Relaxed structures: amorphous Ge27Sb22Se51

A learned potential made each cell by melting and quenching, and set its density. DFT then relaxed only the atoms.

A cell of the glass (Ge22Sb18Se41), relaxed in r2SCAN-D3:
81
Lattice="13.334 0 0 0 13.334 0 0 0 13.334" pbc="T T T"
Sb 9.53 3.576 0.005
Se 8.381 6.087 0.038
Ge 5.242 7.998 0.243
Se 5.287 1.228 0.361
Se 10.705 10.67 0.429
Se 11.796 6.841 0.805
Sb 8.168 11.266 0.931
Sb 5.919 5.52 1.004
Se 2.843 5.418 1.422
Ge 2.277 2.941 1.802
Se 13.131 3.378 1.853
Ge 1.968 11.883 1.904
Se 8.99 0.172 2.11
Se 13.302 13.312 2.064
Se 4.863 9.19 2.269
Se 0.924 9.758 2.381
Sb 11.997 11.045 2.673
Sb 10.052 3.041 2.775
Se 3.693 12.661 3.249
Se 7.559 3.56 3.408
Sb 6.963 1.017 3.539
Sb 5.781 7.155 3.585
Se 0.015 6.647 3.704
Ge 2.707 6.176 3.821
Sb 10.191 8.451 3.991
Sb 12.388 4.204 4.157
Ge 2.258 0.755 4.687
Se 2.418 3.903 4.703
Se 9.622 6.055 4.843
Se 7.163 11.212 4.802
Sb 7.661 8.664 5.287
Ge 9.504 12.103 5.308
Se 8.404 0.981 5.786
Se 4.04 9.319 5.789
Ge 0.087 7.251 6.018
Se 1.19 12.152 6.036
Sb 11.665 9.241 6.344
Se 4.366 0.901 6.411
Ge 2.422 7.813 6.738
Ge 1.831 3.98 7.114
Ge 9.292 6.037 7.236
Se 12.968 5.285 7.268
Ge 7.041 12.598 7.272
Se 3.423 5.815 7.559
Ge 2.94 12.623 7.576
Sb 13.108 1.034 7.69
Ge 7.062 3.758 7.684
Se 6.866 6.238 7.658
Ge 9.653 3.582 7.755
Ge 3.961 10.39 7.921
Se 9.359 11.543 7.866
Se 10.223 8.104 8.131
Ge 4.755 2.657 8.451
Se 1.979 9.258 8.681
Se 6.004 9.962 8.983
Sb 11.687 12.18 9.008
Se 1.74 0.397 9.307
Se 5.891 0.695 9.556
Se 12.477 2.675 9.716
Sb 13.186 7.243 9.727
Se 8.334 3.759 9.907
Ge 3.78 7.027 10.186
Sb 10.515 1.126 10.325
Se 11.076 5.964 10.608
Sb 7.516 6.231 10.672
Se 1.623 5.826 11.058
Se 5.222 5.143 11.211
Ge 5.584 10.801 11.341
Se 13.113 9.156 11.603
Sb 7.083 1.368 11.843
Se 7.979 12.163 11.76
Ge 3.512 0.576 12.068
Ge 10.819 8.155 12.249
Se 3.487 8.748 12.172
Se 7.051 8.969 12.304
Ge 0.094 0.207 12.684
Se 1.661 2.213 12.696
Sb 12.133 4.675 12.748
Se 11.031 1.078 12.859
Se 2.594 11.781 13.012
Ge 1.286 7.593 13.124

A cell of the glass (Ge22Sb18Se42), relaxed in r2SCAN-D3:
82
Lattice="13.3915 0 0 0 13.3915 0 0 0 13.3915" pbc="T T T"
Ge 7.583 4.178 0.267
Ge 11.169 4.703 0.32
Se 11.856 9.425 0.288
Se 1.6 13.022 0.307
Se 7.841 1.71 0.485
Sb 1.566 4.718 0.907
Sb 5.17 1.743 1.109
Se 5.399 4.321 1.261
Se 9.015 5.626 1.32
Se 11.187 2.717 1.786
Se 12.833 5.899 1.967
Sb 9.868 10.875 2.017
Sb 5.339 10.37 2.557
Sb 6.612 7.759 2.743
Se 3.444 6.839 2.807
Sb 2.596 9.359 2.91
Se 7.925 12.41 3.076
Se 9.203 8.534 3.188
Ge 12.172 4.012 3.553
Se 2.883 3.186 3.785
Se 12.705 9.997 3.758
Se 2.14 12.689 3.938
Se 11.754 0.366 3.976
Se 10.231 5.283 4.468
Ge 13.364 12.085 4.6
Se 8.464 1.788 5.015
Se 6.189 4.519 4.966
Ge 0.69 2.681 5.181
Ge 3.788 6.961 5.212
Se 5.496 10.508 5.217
Ge 7.802 11.486 5.24
Ge 6.046 8.078 5.346
Ge 3.748 4.46 5.548
Sb 9.655 9.545 5.615
Se 2.437 8.944 5.761
Ge 10.504 0.955 5.944
Ge 13.273 9.161 6.136
Se 1.056 5.045 6.21
Ge 7.272 3.182 6.548
Ge 2.769 12.403 6.46
Ge 10.535 4.677 6.67
Se 0.291 11.663 6.942
Se 11.748 2.633 7.105
Se 2.007 1.289 7.376
Sb 7.832 8.198 7.363
Se 10.312 12.469 7.36
Ge 7.795 12.704 7.406
Ge 3.723 2.932 7.502
Se 5.815 1.841 7.93
Se 11.424 6.471 7.895
Se 8.545 4.539 7.96
Se 6.969 10.513 8.292
Ge 1.261 5.487 8.57
Sb 2.175 8.019 9.113
Se 5.243 6.767 9.286
Se 2.899 3.937 9.501
Sb 12.327 4.823 9.711
Se 13.112 8.747 9.81
Sb 2.611 11.718 9.817
Se 13.146 0.491 10.223
Se 9.754 1.655 10.184
Se 10.375 10.995 10.219
Sb 6.405 8.59 10.786
Ge 10.965 13.158 10.952
Sb 7.369 1.64 11.149
Se 9.67 7.533 11.137
Se 7.633 4.248 11.289
Ge 4.184 10.061 11.259
Sb 4.615 5.456 11.501
Sb 0.465 10.627 11.604
Sb 12.202 6.844 11.72
Sb 1.96 6.589 11.92
Ge 3.318 13.127 11.973
Se 4.113 2.013 12.151
Ge 10.092 9.614 12.172
Se 0.447 3.334 12.324
Ge 13.375 0.997 12.559
Se 5.196 11.875 12.652
Se 5.916 7.263 12.963
Sb 2.487 9.122 13.081
Se 11.269 0.102 13.288
Se 8.292 10.576 13.378

A cell of the glass (Ge22Sb18Se42), relaxed in r2SCAN-D3:
82
Lattice="13.3915 0 0 0 13.3915 0 0 0 13.3915" pbc="T T T"
Se 0.728 2.088 0.187
Se 12.795 11.547 0.217
Ge 0.996 4.678 0.323
Se 9.042 12.915 0.303
Ge 8.033 6.008 0.539
Se 9.457 4.106 0.958
Se 3.866 1.984 1.144
Ge 1.259 10.26 1.091
Se 11.828 6.775 1.322
Ge 6.179 1.79 1.551
Sb 3.478 11.737 1.611
Sb 6.923 12.713 2.319
Ge 7.029 9.467 2.414
Se 10.134 10.199 2.369
Se 7.516 6.999 2.619
Ge 11.85 8.572 2.738
Se 10.733 0.87 2.826
Se 4.331 9.557 2.843
Se 6.887 3.359 3.217
Se 0.684 9.357 3.243
Ge 12.321 12.161 3.315
Se 12.735 4.462 3.889
Se 0.668 0.798 3.983
Sb 3.298 6.452 4.032
Sb 2.854 3.594 4.072
Sb 8.518 0.455 4.406
Ge 12.072 2.187 4.401
Se 5.43 13.201 4.698
Se 11.139 7.912 4.996
Sb 4.068 11.007 5.109
Sb 9.083 11.054 5.252
Sb 5.393 3.217 5.36
Se 9.153 4.603 5.524
Ge 11.305 5.501 5.539
Sb 5.75 6.129 5.532
Se 11.629 11.565 5.669
Se 6.03 9.596 6.045
Ge 13.067 9.27 6.094
Sb 2.068 0.786 6.228
Se 2.092 7.137 6.258
Se 11.39 1.758 6.605
Sb 1.546 3.617 6.648
Se 7.83 1.493 7.65
Ge 9.575 3.346 7.674
Se 12.069 5.576 7.772
Se 0.581 12.602 7.821
Sb 4.066 6.505 7.864
Se 9.045 11.319 7.868
Ge 12.474 7.952 8.238
Sb 8.748 8.726 8.17
Sb 6.054 11.11 8.239
Se 3.517 3.942 8.337
Se 3.42 10.743 8.254
Ge 12.187 0.71 8.859
Se 7.11 5.067 9.032
Ge 2.768 12.975 9.163
Sb 6.493 2.522 9.563
Se 1.017 7.809 9.61
Se 10.744 8.653 9.808
Se 6.764 9.128 9.802
Se 0.44 2.194 9.916
Ge 1.025 5.12 10.074
Sb 9.311 5.208 10.44
Se 11.55 13.032 11.101
Se 8.601 2.376 11.194
Sb 3.156 9.586 11.173
Ge 12.955 10.99 11.162
Sb 8.076 12.75 11.24
Se 1.972 11.98 11.357
Se 5.525 12.914 11.684
Ge 12.281 2.163 11.861
Se 2.784 4.809 11.931
Se 12.562 5.275 11.936
Se 9.002 7.214 12.133
Ge 2.894 2.195 12.174
Ge 12.431 7.732 12.451
Ge 4.869 10.881 12.855
Se 6.146 4.913 12.955
Se 1.762 8.364 13.129
Ge 7.582 3.063 13.331
Se 6.787 9.568 13.326
Ge 10.181 10.711 13.284

A cell of the glass (Ge22Sb18Se41), relaxed in r2SCAN-D3:
81
Lattice="13.334 0 0 0 13.334 0 0 0 13.334" pbc="T T T"
Se 1.565 3.522 0.219
Sb 2.723 6.623 0.432
Se 9.699 4.454 0.515
Se 7.047 8.14 0.902
Ge 2.253 1.404 0.965
Se 12.817 10.613 1.082
Se 9.059 11.479 1.236
Se 5.303 11.497 1.294
Ge 1.607 11.68 1.58
Se 4.466 1.774 1.716
Sb 11.814 2.982 1.982
Sb 7.77 4.548 2.28
Se 0.31 6.74 2.338
Ge 3.499 9.983 2.27
Ge 7.998 1.885 2.385
Se 4.286 6.296 2.4
Ge 7.213 10.261 2.384
Se 10.298 8.274 2.633
Se 0.935 0.447 2.726
Se 10.241 1.171 2.88
Sb 12.662 9.084 3.118
Ge 4.645 13.152 3.209
Ge 3.225 4.273 3.381
Sb 10.122 4.61 4.023
Se 6.777 0.767 4.065
Ge 1.425 5.914 4.325
Se 12.797 3 4.901
Sb 7.497 7.099 4.88
Se 4.955 4.533 5.222
Sb 10.34 7.28 5.163
Se 8.896 10.985 5.357
Se 2.491 7.739 5.513
Se 11.691 13.143 5.555
Se 5.113 10.252 5.829
Se 8.953 3.28 5.886
Ge 0.616 1.042 6.039
Ge 13.26 5.034 6.148
Ge 7.324 9.38 6.213
Se 3.893 0.59 6.288
Ge 3.606 5.941 6.574
Sb 12.081 10.872 6.766
Sb 8.053 13.019 6.757
Se 1.398 11.353 6.955
Ge 5.429 12.285 7.008
Sb 7.724 5.213 7.121
Se 1.981 4.374 7.431
Ge 10.998 0.895 7.861
Ge 4.203 2.469 7.924
Se 9.946 6.315 7.967
Ge 11.633 4.439 8.101
Se 13.263 1.571 8.417
Se 4.807 6.891 8.381
Se 7.938 9.161 8.513
Ge 8.718 11.393 8.809
Sb 1.459 8.81 8.854
Se 6.521 1.407 9.05
Se 11.182 11.767 9.07
Ge 2.203 12.286 9.092
Se 12.259 8.357 9.249
Se 4.642 11.508 9.239
Ge 12.79 6.019 9.824
Sb 2.527 1.466 9.964
Ge 3.767 5.335 9.997
Sb 6.996 3.718 10.217
Se 9.531 3.182 10.284
Se 1.734 6.748 10.561
Se 1.305 10.727 10.616
Sb 5.002 0.257 10.951
Se 8.023 11.803 11.02
Ge 13.296 3.31 11.575
Sb 5.982 8.699 11.901
Se 5.095 6.228 11.959
Se 12.155 5.499 12.074
Sb 8.721 7.805 12.239
Sb 9.865 10.499 12.342
Ge 9.566 2.372 12.52
Se 6.08 3.011 12.538
Se 11.804 1.574 12.805
Se 2.091 12.878 12.822
Sb 7.463 0.879 13.303
Se 3.015 9.142 13.328

A cell of the glass (Ge22Sb18Se42), relaxed in r2SCAN-D3:
82
Lattice="13.3915 0 0 0 13.3915 0 0 0 13.3915" pbc="T T T"
Ge 8.074 10.382 0.383
Sb 10.037 4.153 0.693
Se 9.078 8.282 0.728
Ge 3.164 6.521 0.856
Se 1.932 8.78 1.202
Se 10.029 1.631 1.286
Se 3.702 13.059 1.327
Se 6.083 10.811 1.522
Se 9.627 11.824 1.548
Sb 7.78 0.302 1.679
Se 0.984 5.407 1.954
Se 5.506 6.95 2.507
Ge 0.38 7.707 2.945
Se 0.563 1.879 3.202
Se 7.493 3.707 3.307
Se 3.899 3.329 3.489
Ge 2.695 9.968 3.466
Se 11.19 4.449 3.624
Ge 1.619 4.049 3.824
Ge 5.571 5.007 3.845
Se 0.343 11.207 3.826
Se 8.318 8.265 4.071
Se 10.77 0.382 4.487
Ge 12.008 2.423 4.546
Sb 6.672 0.945 4.687
Se 2.116 7.951 4.761
Sb 5.863 8.211 4.882
Se 6.578 11.727 4.912
Ge 9.037 4.937 4.987
Se 3.262 13.33 5.073
Ge 0.837 13.318 5.296
Se 10.4 10.849 5.782
Sb 12.83 9.838 5.928
Ge 9.013 0.981 6.018
Se 5.841 5.864 6.034
Sb 0.702 5.152 6.151
Ge 9.188 8.841 6.184
Se 9.432 3.176 6.811
Se 5.768 1.968 7.075
Sb 12.718 2.754 7.078
Se 10.696 7.273 7.063
Se 2.942 4.478 7.266
Ge 6.761 11.49 7.272
Ge 3.755 0.496 7.351
Se 7.21 9.102 7.545
Se 3.664 10.016 7.454
Ge 1.97 2.328 7.697
Se 0.183 11.571 7.79
Sb 8.9 12.72 8.18
Ge 9.403 5.883 8.692
Ge 4.696 11.874 8.663
Ge 1.717 9.969 8.769
Se 0.594 7.893 8.893
Sb 7.362 1.601 9.334
Se 11.652 5.111 9.285
Se 11.075 1.189 9.897
Se 5.926 5.486 9.927
Se 1.211 2.966 9.959
Ge 4.03 7.168 10.344
Sb 0.401 0.562 10.402
Sb 4.717 2.676 10.371
Se 8.892 7.9 10.466
Ge 11.116 3.411 10.834
Ge 4.832 10.315 10.902
Se 2.264 10.595 10.999
Se 3.361 0.426 11.158
Se 7.873 11.062 11.528
Sb 0.675 8.086 11.578
Se 8.892 3.778 11.654
Se 2.209 5.952 11.737
Sb 7.211 6.42 11.975
Se 11.761 10.503 12.013
Sb 7.043 0.22 12.198
Ge 10.5 8.494 12.2
Se 5.16 8.087 12.471
Sb 10.562 13.098 12.473
Se 11.99 6.706 12.629
Se 5.527 2.774 12.869
Sb 12.679 3.548 12.952
Ge 5.002 11.991 12.952
Sb 13.222 0.683 13.217
Sb 3.056 1.738 13.38

A cell of the glass (Ge22Sb18Se41), relaxed in r2SCAN-D3:
81
Lattice="13.334 0 0 0 13.334 0 0 0 13.334" pbc="T T T"
Se 10.601 10.6 0.046
Se 10.839 0.887 0.101
Sb 4.441 5.093 0.204
Se 6.779 11.297 0.307
Se 2.773 7.897 0.555
Se 12.304 4.31 1.036
Se 6.637 6.189 1.168
Se 3.74 13.31 1.189
Ge 8.724 10.608 1.524
Ge 11.314 12.36 1.513
Se 8.751 3.888 1.609
Ge 10.791 2.639 1.676
Sb 10.445 5.993 1.832
Ge 4.59 11.134 1.847
Ge 5.533 1.312 2.16
Se 0.136 12.2 2.425
Ge 1.442 2.004 2.804
Se 3.893 3.184 2.815
Se 8.715 8.636 2.835
Sb 6.219 7.97 2.994
Se 9.59 12.157 3.151
Se 13.243 8.019 3.323
Sb 1.974 9.458 3.844
Se 11.144 1.794 3.87
Se 0.804 4.242 4.071
Ge 7.666 0.851 4.355
Se 5.252 0.473 4.674
Se 4.132 5.977 4.744
Sb 7.864 3.832 4.779
Sb 10.413 6.094 4.789
Ge 11.851 3.86 4.937
Ge 12.981 12.618 4.933
Se 1.784 0.793 4.997
Sb 4.685 3.052 5.349
Sb 6.627 6.527 5.423
Ge 12.406 8.029 5.62
Ge 2.791 7.744 5.811
Se 7.029 10.56 5.765
Se 1.005 10.715 5.876
Ge 4.474 10.726 6.106
Sb 1.753 3.144 6.28
Ge 8.139 12.718 6.456
Se 0.905 6.631 6.723
Se 10.192 11.387 6.929
Ge 9.956 1.59 7.187
Se 12.041 3.087 7.23
Ge 8.621 9.397 7.367
Se 8.216 3.48 7.463
Se 4.137 8.723 7.508
Se 4.67 12.577 7.862
Sb 10.308 5.975 8.219
Se 13.151 12.679 8.642
Se 7.8 6.68 8.851
Sb 4.611 5.37 8.998
Sb 7.063 12.923 8.985
Se 2.425 1.865 9.133
Sb 6.12 2.905 9.126
Se 11.315 8.253 9.176
Ge 10.756 11.821 9.413
Sb 1.589 10.938 9.535
Se 9.987 0.885 9.568
Ge 1.876 4.944 9.563
Se 7.856 10.504 9.623
Se 1.697 7.477 9.952
Sb 0.087 1.479 10.168
Sb 3.492 13.012 10.282
Se 11.128 4.799 10.464
Ge 7.662 5.864 11.07
Se 4.387 10.156 11.097
Ge 11.133 7.049 11.218
Se 5.271 6.478 11.268
Sb 7.789 3.221 11.496
Ge 6.658 9.464 11.731
Se 1.825 4.544 12.068
Ge 1.425 6.896 12.164
Se 1.261 0.396 12.275
Sb 0.712 11.14 12.308
Se 9.082 7.283 12.434
Se 5.452 2.858 12.601
Se 12.64 7.672 12.956
Ge 3.176 10.22 13.192
